Relaxed structures: Fm-3m Ni(111) on P-3m1 MgBr2(0001)

7 cells of Ni(111) on 3 of MgBr2(0001), with [2-31] along [1-100]; the film is strained by +2.1% and +2.1% in the plane and −2.2% along its normal. The learned potential PET-MAD placed the film on the substrate, for up to three pairs of terminations. DFT then relaxed up to 6 Å on each side of the interface, with the rest of the substrate held and the rest of the film rigid, and the same atoms of each slab alone.

The interface (Br18Mg9Ni42), relaxed in r2SCAN+rVV10:
69
Lattice="0 6.6227 0 -5.7354 -3.3114 0 0 0 43.2" pbc="T T F"
Br -3.821 -2.206 7.567
Br -5.733 1.105 7.567
Br -1.91 1.105 7.567
Mg -3.823 0.002 9.07
Mg 0 0.002 9.07
Mg -1.912 3.314 9.07
Br -5.733 -1.103 10.565
Br -1.909 -1.103 10.565
Br -3.821 2.209 10.565
Br -3.824 -2.208 13.825
Br -1.912 1.104 13.825
Br 0 4.415 13.825
Mg -3.824 0 15.322
Mg 0 0 15.322
Mg -1.912 3.311 15.322
Br -1.912 -1.104 16.819
Br -3.824 2.208 16.819
Br 0 2.208 16.819
Br -3.841 -2.208 19.957
Br -1.937 1.108 19.961
Br -0.017 4.417 19.957
Mg -0.018 0.002 21.444
Mg -1.932 3.314 21.45
Mg -3.845 0.001 21.451
Br -1.925 -1.103 22.935
Br -0.02 2.209 22.936
Br -3.852 2.21 22.952
Ni -4.054 2.231 25.818
Ni -5.698 -2.495 25.874
Ni -4.879 -0.137 25.87
Ni -2.416 0.338 25.879
Ni -1.597 2.704 25.881
Ni -3.239 4.599 25.882
Ni -0.784 5.069 25.867
Ni -4.606 -1.552 27.824
Ni -2.148 -1.081 27.827
Ni -3.79 0.816 27.809
Ni -1.329 1.283 27.824
Ni -5.421 2.702 27.807
Ni -2.973 3.173 27.814
Ni -0.511 3.653 27.821
Ni -3.514 -0.608 29.793
Ni -1.054 -0.137 29.791
Ni -5.152 1.284 29.786
Ni -2.696 1.756 29.789
Ni -0.236 2.229 29.791
Ni -4.333 3.647 29.788
Ni -1.876 4.121 29.792
Ni -5.697 -2.503 31.779
Ni -4.878 -0.138 31.779
Ni -2.42 0.335 31.779
Ni -4.058 2.227 31.779
Ni -1.6 2.701 31.779
Ni -3.239 4.593 31.779
Ni -0.781 5.066 31.779
Ni -4.605 -1.557 33.736
Ni -2.147 -1.084 33.736
Ni -3.785 0.808 33.736
Ni -1.327 1.281 33.736
Ni -5.424 2.701 33.736
Ni -2.966 3.174 33.736
Ni -0.508 3.647 33.736
Ni -3.512 -0.611 35.694
Ni -1.054 -0.138 35.694
Ni -5.151 1.281 35.694
Ni -2.693 1.754 35.694
Ni -0.235 2.228 35.694
Ni -4.332 3.647 35.694
Ni -1.873 4.12 35.694

The strained slab of Fm-3m Ni(111) alone (Ni42), relaxed in r2SCAN+rVV10:
42
Lattice="0 6.6227 0 -5.7354 -3.3114 0 0 0 23.04" pbc="T T F"
Ni -5.697 -2.501 6.593
Ni -4.878 -0.136 6.593
Ni -2.42 0.337 6.593
Ni -4.059 2.229 6.593
Ni -1.601 2.702 6.593
Ni -3.239 4.594 6.593
Ni -0.781 5.067 6.593
Ni -4.608 -1.555 8.543
Ni -2.15 -1.082 8.543
Ni -3.789 0.811 8.543
Ni -1.331 1.284 8.543
Ni -5.428 2.703 8.543
Ni -2.97 3.176 8.543
Ni -0.512 3.649 8.543
Ni -3.514 -0.609 10.517
Ni -1.056 -0.136 10.517
Ni -5.153 1.284 10.517
Ni -2.695 1.757 10.517
Ni -0.237 2.23 10.517
Ni -4.333 3.649 10.517
Ni -1.875 4.122 10.517
Ni -5.699 -2.501 12.499
Ni -4.88 -0.135 12.499
Ni -2.421 0.338 12.499
Ni -4.06 2.23 12.499
Ni -1.602 2.703 12.499
Ni -3.241 4.595 12.499
Ni -0.783 5.068 12.499
Ni -4.606 -1.555 14.457
Ni -2.148 -1.081 14.457
Ni -3.787 0.811 14.457
Ni -1.329 1.284 14.457
Ni -5.426 2.703 14.457
Ni -2.968 3.176 14.457
Ni -0.51 3.649 14.457
Ni -3.514 -0.608 16.414
Ni -1.056 -0.135 16.414
Ni -5.153 1.284 16.414
Ni -2.695 1.757 16.414
Ni -0.236 2.23 16.414
Ni -4.333 3.649 16.414
Ni -1.875 4.122 16.414
